Relaxed crystal structures

LiInSn (F-43m), relaxed in PBEsol:
{"group": "F-43m", "cell": {"a": 6.683}, "sites": [["Sn", "4a", 0, 0, 0], ["In", "4c", 0.25, 0.25, 0.25], ["Li", "4d", 0.75, 0.75, 0.75]]}

Li2ZnSn5 (I-42d), relaxed in r2SCAN:
{"group": "I-42d", "cell": {"a": 6.185, "c": 22.65}, "sites": [["Zn", "4a", 0, 0, 0], ["Sn", "4b", 0, 0, 0.5], ["Sn", "16e", 0.3229, 0.1559, 0.0668], ["Li", "8d", 0.8436, 0.25, 0.125]]}

Sn (C2221), relaxed in r2SCAN:
{"group": "C222_1", "cell": {"a": 6.512, "b": 24.656, "c": 6.353}, "sites": [["Sn", "4b", 0, 0.8898, 0.25], ["Sn", "4b", 0, 0.6193, 0.25], ["Sn", "8c", 0.3464, 0.9463, 0.0824], ["Sn", "8c", 0.2202, 0.817, 0.5165], ["Sn", "4b", 0, 0.2612, 0.25]]}

LiTlSn (F-43m), relaxed in r2SCAN:
{"group": "F-43m", "cell": {"a": 6.855}, "sites": [["Sn", "4a", 0, 0, 0], ["Tl", "4c", 0.25, 0.25, 0.25], ["Li", "4d", 0.75, 0.75, 0.75]]}

LiSn (I41/a), relaxed in r2SCAN:
{"group": "I4_1/a", "origin": 2, "cell": {"a": 10.84, "c": 6.274}, "sites": [["Sn", "16f", 0.102, 0.9422, 0.6225], ["Li", "16f", 0.0789, 0.886, 0.0804]]}

LiSn (R-3), relaxed in r2SCAN:
{"group": "R-3", "cell": {"a": 12.705, "c": 6.27}, "sites": [["Sn", "18f", 0.2675, 0.0419, 0.2456], ["Li", "18f", 0.1564, 0.184, 0.3124]]}

LiSn (P62), relaxed in r2SCAN:
{"group": "P6_2", "cell": {"a": 7.316, "c": 6.171}, "sites": [["Sn", "6c", 0.4671, 0.2767, 0], ["Li", "6c", 0.3712, 0.2154, 0.478]]}
